Relaxed structures from a DFT study of HfCl4 adsorbed on bare cubic TaN(100), distorted

They can include metastable forms and reference structures, such as a clean host or a free molecule. Learned potentials proposed many of the starting structures, and made any amorphous part.

A slab (4 Cl, 1 Hf, 48 N and 48 Ta atoms), relaxed in r2SCAN+rVV10 with the first 32 atoms held:
101
Lattice="12.4087 0 0 0 12.4087 0 0 0 26" pbc="T T F"
N 0 0 5
N 3.102 0 5
N 6.204 0 5
N 9.306 0 5
Ta 1.551 1.551 5
Ta 4.653 1.551 5
Ta 7.755 1.551 5
Ta 10.858 1.551 5
N 0 3.102 5
N 3.102 3.102 5
N 6.204 3.102 5
N 9.306 3.102 5
Ta 1.551 4.653 5
Ta 4.653 4.653 5
Ta 7.755 4.653 5
Ta 10.858 4.653 5
N 0 6.204 5
N 3.102 6.204 5
N 6.204 6.204 5
N 9.306 6.204 5
Ta 1.551 7.755 5
Ta 4.653 7.755 5
Ta 7.755 7.755 5
Ta 10.858 7.755 5
N 0 9.306 5
N 3.102 9.306 5
N 6.204 9.306 5
N 9.306 9.306 5
Ta 1.551 10.858 5
Ta 4.653 10.858 5
Ta 7.755 10.858 5
Ta 10.858 10.858 5
Ta 9.148 0.007 7.104
N 4.614 1.384 7.099
N 10.839 1.372 7.14
N 7.741 1.722 7.127
N 1.509 1.757 7.066
Ta 9.451 3.101 7.137
N 1.51 4.446 7.066
N 7.742 4.482 7.127
N 4.613 4.82 7.099
N 10.838 4.831 7.141
Ta 9.148 6.197 7.104
N 4.602 7.558 7.105
N 10.839 7.586 7.139
N 1.63 7.924 7.103
N 7.766 7.931 7.14
Ta 9.46 9.306 7.112
N 1.631 10.688 7.103
N 7.766 10.681 7.14
N 10.838 11.026 7.139
N 4.602 11.054 7.105
Ta 0.144 0.01 7.221
Ta 2.901 0.046 7.187
Ta 3.252 3.102 7.182
Ta 6.038 3.102 7.193
Ta 0.144 6.193 7.222
Ta 2.9 6.157 7.186
Ta 6.29 6.209 7.218
Ta 3.332 9.306 7.152
Ta 6.06 9.306 7.166
Ta 12.332 9.306 7.211
Ta 6.29 12.404 7.218
Ta 12.203 3.102 7.272
Ta 1.61 1.384 9.246
Ta 7.618 1.446 9.224
Ta 4.783 1.476 9.223
Ta 4.782 4.726 9.222
Ta 1.608 4.82 9.246
Ta 7.619 4.756 9.223
Ta 4.768 7.674 9.222
Ta 7.626 7.65 9.233
Ta 1.422 7.881 9.224
Ta 10.989 7.885 9.242
Ta 1.422 10.731 9.224
Ta 10.989 10.728 9.242
Ta 4.769 10.939 9.222
Ta 7.626 10.963 9.233
N 3.153 3.101 9.33
N 9.166 3.102 9.322
N 9.268 6.226 9.318
N 9.31 9.307 9.35
N 9.268 12.387 9.318
Ta 10.838 1.651 9.361
N 0.207 3.101 9.399
Ta 10.838 4.553 9.362
N 3.128 6.302 9.407
N 3.144 9.306 9.357
N 3.129 12.31 9.409
N 6.207 3.101 9.547
N 12.353 6.237 9.465
N 6.239 9.306 9.542
N 12.354 12.377 9.464
N 6.192 6.213 9.918
N 6.193 12.399 9.921
N 0.005 9.307 9.991
Hf 12.316 3.102 11.448
Cl 1.68 1.366 11.823
Cl 1.68 4.839 11.823
Cl 10.587 1.389 11.869
Cl 10.586 4.814 11.87

A slab (4 Cl, 1 Hf, 48 N and 48 Ta atoms), relaxed in r2SCAN+rVV10 with the first 32 atoms held:
101
Lattice="12.4087 0 0 0 12.4087 0 0 0 26" pbc="T T F"
N 0 0 5
N 3.102 0 5
N 6.204 0 5
N 9.306 0 5
Ta 1.551 1.551 5
Ta 4.653 1.551 5
Ta 7.755 1.551 5
Ta 10.858 1.551 5
N 0 3.102 5
N 3.102 3.102 5
N 6.204 3.102 5
N 9.306 3.102 5
Ta 1.551 4.653 5
Ta 4.653 4.653 5
Ta 7.755 4.653 5
Ta 10.858 4.653 5
N 0 6.204 5
N 3.102 6.204 5
N 6.204 6.204 5
N 9.306 6.204 5
Ta 1.551 7.755 5
Ta 4.653 7.755 5
Ta 7.755 7.755 5
Ta 10.858 7.755 5
N 0 9.306 5
N 3.102 9.306 5
N 6.204 9.306 5
N 9.306 9.306 5
Ta 1.551 10.858 5
Ta 4.653 10.858 5
Ta 7.755 10.858 5
Ta 10.858 10.858 5
N 4.609 10.933 7.031
N 10.816 1.368 7.107
N 1.568 1.729 7.135
N 7.806 1.711 7.112
Ta 3.267 3.096 7.101
N 7.833 4.459 7.103
N 1.622 4.564 7.131
N 4.625 4.842 7.137
N 10.791 4.848 7.106
Ta 3.037 6.357 7.138
N 4.787 7.649 7.082
N 10.82 7.583 7.101
N 1.427 7.916 7.134
N 7.701 7.973 7.07
N 7.717 10.64 7.056
N 1.549 10.666 7.137
N 10.79 11.047 7.104
Ta 2.952 12.385 7.109
N 4.633 1.358 7.153
Ta 6.119 3.093 7.208
Ta 9.535 3.106 7.152
Ta 12.273 3.128 7.174
Ta 0.063 6.202 7.25
Ta 6.385 6.212 7.216
Ta 9.09 6.25 7.175
Ta 3.182 9.198 7.173
Ta 9.46 9.299 7.17
Ta 12.21 9.32 7.186
Ta 0.082 12.405 7.217
Ta 6.318 12.353 7.233
Ta 9.075 12.358 7.161
Ta 6.044 9.345 7.46
Ta 1.44 1.429 9.226
Ta 10.987 1.466 9.219
Ta 7.619 1.655 9.223
Ta 4.788 4.513 9.238
Ta 7.632 4.524 9.222
Ta 10.985 4.746 9.224
Ta 1.436 4.777 9.228
Ta 1.431 7.668 9.237
Ta 10.977 7.687 9.229
Ta 10.992 10.939 9.223
Ta 1.424 10.957 9.232
Ta 4.785 1.665 9.253
N 3.112 3.094 9.337
N 9.349 3.09 9.344
N 3.092 6.157 9.346
Ta 7.754 7.647 9.288
Ta 4.618 7.811 9.343
N 9.357 9.32 9.318
Ta 7.766 10.974 9.285
N 9.314 0.074 9.355
N 9.314 6.127 9.385
N 2.966 9.336 9.378
Ta 4.676 10.726 9.446
N 3.083 12.399 9.362
N 6.127 0.024 9.507
N 0.051 3.107 9.514
N 6.155 6.156 9.466
N 12.404 9.31 9.544
N 6.361 9.264 9.603
N 12.398 0.008 9.917
N 12.399 6.21 9.91
N 6.214 3.096 9.974
Cl 4.389 7.624 11.845
Cl 7.811 7.667 11.805
Hf 5.952 9.556 11.764
Cl 7.928 11.112 11.808
Cl 4.991 10.594 13.636

A slab (4 Cl, 1 Hf, 48 N and 48 Ta atoms), relaxed in rev-vdW-DF2 with the first 32 atoms held:
101
Lattice="12.4534 0 0 0 12.4534 0 0 0 26.0936" pbc="T T F"
N 0 0 5.018
N 3.113 0 5.018
N 6.226 0 5.018
N 9.339 0 5.018
Ta 1.557 1.557 5.018
Ta 4.67 1.557 5.018
Ta 7.783 1.557 5.018
Ta 10.897 1.557 5.018
N 0 3.113 5.018
N 3.113 3.113 5.018
N 6.226 3.113 5.018
N 9.339 3.113 5.018
Ta 1.557 4.67 5.018
Ta 4.67 4.67 5.018
Ta 7.783 4.67 5.018
Ta 10.897 4.67 5.018
N 0 6.226 5.018
N 3.113 6.226 5.018
N 6.226 6.226 5.018
N 9.339 6.226 5.018
Ta 1.557 7.783 5.018
Ta 4.67 7.783 5.018
Ta 7.783 7.783 5.018
Ta 10.897 7.783 5.018
N 0 9.339 5.018
N 3.113 9.339 5.018
N 6.226 9.339 5.018
N 9.339 9.339 5.018
Ta 1.557 10.897 5.018
Ta 4.67 10.897 5.018
Ta 7.783 10.897 5.018
Ta 10.897 10.897 5.018
N 4.643 1.392 7.144
N 1.528 1.747 7.112
N 1.529 4.479 7.112
N 4.642 4.834 7.144
N 4.637 7.595 7.147
N 1.6 7.946 7.144
N 1.601 10.733 7.144
N 4.637 11.084 7.147
Ta 2.928 0.028 7.199
Ta 6.325 0.001 7.246
Ta 9.19 -0.001 7.152
N 10.877 1.382 7.153
N 7.786 1.723 7.15
Ta 3.249 3.113 7.202
Ta 6.088 3.113 7.23
Ta 9.496 3.112 7.186
N 7.787 4.504 7.15
N 10.876 4.843 7.154
Ta 2.927 6.197 7.198
Ta 6.325 6.226 7.246
Ta 9.19 6.227 7.152
N 10.886 7.62 7.164
N 7.783 7.954 7.161
Ta 3.304 9.339 7.177
Ta 6.094 9.339 7.213
Ta 9.479 9.339 7.157
Ta 12.362 9.339 7.245
N 7.783 10.725 7.161
N 10.885 11.059 7.164
Ta 0.128 0.019 7.251
Ta 12.278 3.113 7.284
Ta 0.128 6.206 7.252
Ta 1.607 1.403 9.305
Ta 4.781 1.535 9.264
Ta 7.68 1.481 9.257
Ta 4.78 4.689 9.263
Ta 7.681 4.744 9.256
Ta 1.605 4.824 9.305
Ta 7.681 7.724 9.265
Ta 4.753 7.758 9.261
Ta 1.456 7.875 9.264
Ta 10.995 7.891 9.276
Ta 1.456 10.804 9.264
Ta 10.995 10.789 9.276
Ta 4.754 10.922 9.261
Ta 7.681 10.957 9.265
Ta 10.88 1.613 9.382
N 0.158 3.112 9.434
N 3.163 3.112 9.394
N 9.229 3.113 9.387
Ta 10.88 4.613 9.383
N 3.144 6.309 9.43
N 9.314 6.257 9.376
N 3.151 9.339 9.442
N 9.324 9.341 9.421
N 3.145 12.37 9.432
N 9.314 12.423 9.376
N 12.406 6.273 9.512
N 12.407 12.408 9.511
N 6.241 3.112 9.627
N 6.251 9.339 9.624
N 6.203 6.238 9.785
N 6.204 12.441 9.788
N 0.012 9.341 9.896
Hf 12.409 3.113 11.499
Cl 1.712 1.368 11.879
Cl 10.663 1.401 11.903
Cl 10.662 4.825 11.904
Cl 1.712 4.859 11.879

A slab (4 Cl, 1 Hf, 48 N and 48 Ta atoms), relaxed in vdW-DF2 with the first 32 atoms held:
101
Lattice="12.7711 0 0 0 12.7711 0 0 0 26.7592" pbc="T T F"
N 0 0 5.146
N 3.193 0 5.146
N 6.385 0 5.146
N 9.578 0 5.146
Ta 1.596 1.596 5.146
Ta 4.789 1.596 5.146
Ta 7.981 1.596 5.146
Ta 11.175 1.596 5.146
N 0 3.193 5.146
N 3.193 3.193 5.146
N 6.385 3.193 5.146
N 9.578 3.193 5.146
Ta 1.596 4.789 5.146
Ta 4.789 4.789 5.146
Ta 7.981 4.789 5.146
Ta 11.175 4.789 5.146
N 0 6.385 5.146
N 3.193 6.385 5.146
N 6.385 6.385 5.146
N 9.578 6.385 5.146
Ta 1.596 7.981 5.146
Ta 4.789 7.981 5.146
Ta 7.981 7.981 5.146
Ta 11.175 7.981 5.146
N 0 9.578 5.146
N 3.193 9.578 5.146
N 6.385 9.578 5.146
N 9.578 9.578 5.146
Ta 1.596 11.175 5.146
Ta 4.789 11.175 5.146
Ta 7.981 11.175 5.146
Ta 11.175 11.175 5.146
N 11.259 1.534 7.248
N 11.258 4.851 7.249
Ta 9.458 0.129 7.333
N 4.714 1.428 7.32
N 1.509 1.828 7.267
N 1.51 4.556 7.267
N 4.713 4.957 7.32
Ta 9.458 6.256 7.333
N 4.711 7.788 7.327
N 8.048 8.099 7.34
N 1.672 8.157 7.329
Ta 9.77 9.578 7.306
N 1.673 10.998 7.329
N 8.048 11.056 7.34
N 4.711 11.367 7.327
Ta 0.153 0.028 7.439
Ta 2.953 0.058 7.379
N 7.899 1.796 7.414
Ta 3.316 3.193 7.39
Ta 6.186 3.193 7.435
N 7.9 4.589 7.414
Ta 2.952 6.327 7.377
Ta 0.153 6.356 7.44
N 11.122 7.761 7.381
Ta 3.432 9.578 7.361
Ta 6.227 9.578 7.38
Ta 12.685 9.578 7.443
N 11.121 11.394 7.381
Ta 6.439 0.018 7.468
Ta 9.685 3.192 7.515
Ta 6.439 6.367 7.468
Ta 12.614 3.193 7.792
Ta 4.913 1.52 9.542
Ta 4.912 4.863 9.54
Ta 7.836 7.804 9.528
Ta 4.926 7.865 9.519
Ta 1.448 8.128 9.518
Ta 1.448 11.028 9.518
Ta 4.927 11.292 9.519
Ta 7.836 11.352 9.528
Ta 1.65 1.406 9.567
Ta 7.777 1.537 9.581
Ta 10.942 1.557 9.625
N 3.133 3.192 9.581
Ta 7.779 4.846 9.58
Ta 10.942 4.828 9.626
Ta 1.648 4.979 9.567
N 9.496 6.429 9.638
N 3.204 6.477 9.626
Ta 11.341 8.144 9.55
N 3.218 9.578 9.579
N 9.643 9.579 9.564
Ta 11.341 11.013 9.55
N 3.205 12.678 9.628
N 9.496 12.727 9.638
N 12.693 6.413 9.745
N 6.45 9.578 9.739
N 12.694 12.745 9.744
N 9.374 3.193 9.774
N 6.331 3.192 9.924
N 12.759 3.192 9.929
N 6.346 6.386 10.286
N 0.003 9.579 10.34
N 6.347 12.769 10.289
Hf 12.735 3.193 11.938
Cl 1.74 1.405 12.254
Cl 10.932 1.446 12.283
Cl 10.931 4.94 12.284
Cl 1.74 4.982 12.254

A slab (48 N and 48 Ta atoms), relaxed in vdW-DF2 with the first 32 atoms held:
96
Lattice="12.7711 0 0 0 12.7711 0 0 0 26.7592" pbc="T T F"
N 0 0 5.146
N 3.193 0 5.146
N 6.385 0 5.146
N 9.578 0 5.146
Ta 1.596 1.596 5.146
Ta 4.789 1.596 5.146
Ta 7.981 1.596 5.146
Ta 11.175 1.596 5.146
N 0 3.193 5.146
N 3.193 3.193 5.146
N 6.385 3.193 5.146
N 9.578 3.193 5.146
Ta 1.596 4.789 5.146
Ta 4.789 4.789 5.146
Ta 7.981 4.789 5.146
Ta 11.175 4.789 5.146
N 0 6.385 5.146
N 3.193 6.385 5.146
N 6.385 6.385 5.146
N 9.578 6.385 5.146
Ta 1.596 7.981 5.146
Ta 4.789 7.981 5.146
Ta 7.981 7.981 5.146
Ta 11.175 7.981 5.146
N 0 9.578 5.146
N 3.193 9.578 5.146
N 6.385 9.578 5.146
N 9.578 9.578 5.146
Ta 1.596 11.175 5.146
Ta 4.789 11.175 5.146
Ta 7.981 11.175 5.146
Ta 11.175 11.175 5.146
Ta 9.445 -0.001 7.325
N 4.732 1.405 7.32
N 1.654 1.787 7.321
Ta 9.711 3.192 7.325
N 1.654 4.597 7.321
N 4.731 4.98 7.32
Ta 9.445 6.386 7.325
N 4.731 7.79 7.32
N 1.652 8.172 7.321
Ta 9.71 9.578 7.325
N 1.653 10.983 7.321
N 4.731 11.366 7.32
Ta 0.159 0 7.407
Ta 2.951 -0.001 7.377
N 11.162 1.427 7.381
N 7.993 1.764 7.382
Ta 3.434 3.193 7.377
Ta 6.225 3.193 7.409
N 7.994 4.621 7.382
N 11.161 4.957 7.382
Ta 0.159 6.384 7.408
Ta 2.95 6.385 7.376
N 11.163 7.814 7.382
N 7.993 8.15 7.383
Ta 3.434 9.578 7.377
Ta 6.225 9.578 7.408
N 7.993 11.006 7.383
N 11.162 11.342 7.382
Ta 6.46 -0.001 7.483
Ta 12.696 3.193 7.482
Ta 6.46 6.386 7.483
Ta 12.696 9.578 7.483
Ta 4.933 1.488 9.532
Ta 1.453 1.704 9.531
Ta 1.451 4.681 9.531
Ta 4.931 4.895 9.531
Ta 4.931 7.874 9.531
Ta 1.451 8.09 9.532
Ta 1.451 11.066 9.532
Ta 4.932 11.282 9.531
N 3.175 -0.001 9.593
N 9.529 -0.001 9.601
Ta 7.831 1.45 9.559
Ta 11.324 1.741 9.557
N 3.209 3.192 9.593
N 9.627 3.193 9.601
Ta 11.324 4.644 9.559
Ta 7.832 4.933 9.558
N 3.174 6.385 9.591
N 9.529 6.386 9.601
Ta 7.831 7.838 9.559
Ta 11.323 8.126 9.558
N 3.208 9.578 9.592
N 9.625 9.579 9.602
Ta 11.323 11.03 9.558
Ta 7.831 11.319 9.559
N 12.734 0 9.798
N 6.422 3.192 9.799
N 12.733 6.386 9.799
N 6.42 9.578 9.8
N 6.359 -0.001 10.279
N 0.025 3.192 10.278
N 6.357 6.385 10.276
N 0.024 9.579 10.278
